Relaxed surfaces of AgAsSe (Pnma)

Miller indices refer to the conventional cell with roughly a = 12.5 Å, b = 4.1 Å, c = 6.3 Å. A slab's termination, or an adsorbate's site, needn't be the most stable one. Unless it was free, the lattice is the bulk crystal's, which may come from another functional.

A (100) slab with OH added as an adsorbate (8 Ag, 8 As, 1 H, 1 O and 8 Se atoms), relaxed in r2SCAN+rVV10 with the first 12 atoms held:
26
Lattice="3.944 6.188 0 -3.944 6.188 0 0 0 24.5049" pbc="T T F"
Se -2.958 7.519 5.841
Se 0.986 7.519 5.841
Ag -0.986 5.94 6.468
Ag 2.958 5.94 6.468
As -0.986 3.81 7.793
As -0.986 9.998 7.793
As 0.986 2.217 8.018
As 0.986 8.405 8.018
Ag -2.958 6.591 9.829
Ag 0.986 6.591 9.829
Se -0.986 4.854 9.917
Se 2.958 4.854 9.917
Se 0.935 1.765 12.087
Se 1.037 7.953 12.087
Ag -0.986 9.595 12.113
Ag -0.986 3.559 12.255
As 2.958 5.26 13.898
As -0.986 5.375 14.032
As -2.962 6.933 14.224
As 0.99 6.933 14.224
Ag 0.771 2.781 15.967
Ag 1.201 8.969 15.967
Se -0.986 10.291 15.958
Se -0.986 4.854 16.297
O -0.986 1.713 16.716
H 2.958 6.936 16.771

A (100) slab (8 Ag, 8 As and 8 Se atoms), relaxed in r2SCAN+rVV10 with the first 12 atoms held:
24
Lattice="3.944 6.188 0 -3.944 6.188 0 0 0 24.5049" pbc="T T F"
Se -2.958 7.519 5.841
Se 0.986 7.519 5.841
Ag -0.986 5.94 6.468
Ag 2.958 5.94 6.468
As -0.986 3.81 7.793
As -0.986 9.998 7.793
As 0.986 2.217 8.018
As 0.986 8.405 8.018
Ag -2.958 6.591 9.829
Ag 0.986 6.591 9.829
Se -0.986 4.854 9.917
Se 2.958 4.854 9.917
Se 0.986 1.765 12.087
Se 0.986 7.954 12.088
Ag -0.986 3.509 12.192
Ag -0.987 9.695 12.187
As -0.978 5.327 13.997
As 2.966 5.322 13.993
As -2.952 6.919 14.217
As 0.995 6.918 14.217
Ag 0.989 2.861 15.539
Ag 1.007 9.049 15.541
Se -0.973 4.446 16.179
Se -0.973 10.617 16.169

A (100) slab with O2H added as an adsorbate (8 Ag, 8 As, 1 H, 2 O and 8 Se atoms), relaxed in r2SCAN+rVV10 with the first 12 atoms held:
27
Lattice="3.944 6.188 0 -3.944 6.188 0 0 0 24.5049" pbc="T T F"
Se -2.958 7.519 5.841
Se 0.986 7.519 5.841
Ag -0.986 5.94 6.468
Ag 2.958 5.94 6.468
As -0.986 3.81 7.793
As -0.986 9.998 7.793
As 0.986 2.217 8.018
As 0.986 8.405 8.018
Ag -2.958 6.591 9.829
Ag 0.986 6.591 9.829
Se -0.986 4.854 9.917
Se 2.958 4.854 9.917
Se 0.955 1.764 12.091
Se 1.029 7.949 12.092
Ag -0.978 9.63 12.142
Ag -0.981 3.544 12.225
As 2.964 5.272 13.935
As -0.981 5.362 14.012
As -2.961 6.932 14.227
As 0.999 6.931 14.228
Ag 0.813 2.764 15.925
Ag 1.174 8.954 15.924
Se -0.978 10.343 16.025
Se -0.979 4.725 16.254
O 2.963 7.706 16.495
H 2.954 6.16 17.558
O 2.955 7.107 17.792

A (100) slab with O2H added as an adsorbate (8 Ag, 8 As, 1 H, 2 O and 8 Se atoms), relaxed in r2SCAN+rVV10 with the first 12 atoms held:
27
Lattice="3.944 6.188 0 -3.944 6.188 0 0 0 24.5049" pbc="T T F"
Se -2.958 7.519 5.841
Se 0.986 7.519 5.841
Ag -0.986 5.94 6.468
Ag 2.958 5.94 6.468
As -0.986 3.81 7.793
As -0.986 9.998 7.793
As 0.986 2.217 8.018
As 0.986 8.405 8.018
Ag -2.958 6.591 9.829
Ag 0.986 6.591 9.829
Se -0.986 4.854 9.917
Se 2.958 4.854 9.917
Se 0.942 1.739 12.096
Se 0.999 7.977 12.078
Ag -0.968 3.538 12.225
Ag -1.034 9.64 12.151
As 2.935 5.288 13.937
As -0.98 5.357 14.018
As 0.993 6.947 14.205
As -2.986 6.937 14.255
Ag 1.139 8.985 15.786
Ag 0.85 2.782 15.966
Se -1.038 10.429 16.046
Se -1.003 4.629 16.242
O -0.108 1.058 16.859
H 2.165 6.484 17.18
O 2.483 7.402 17.275
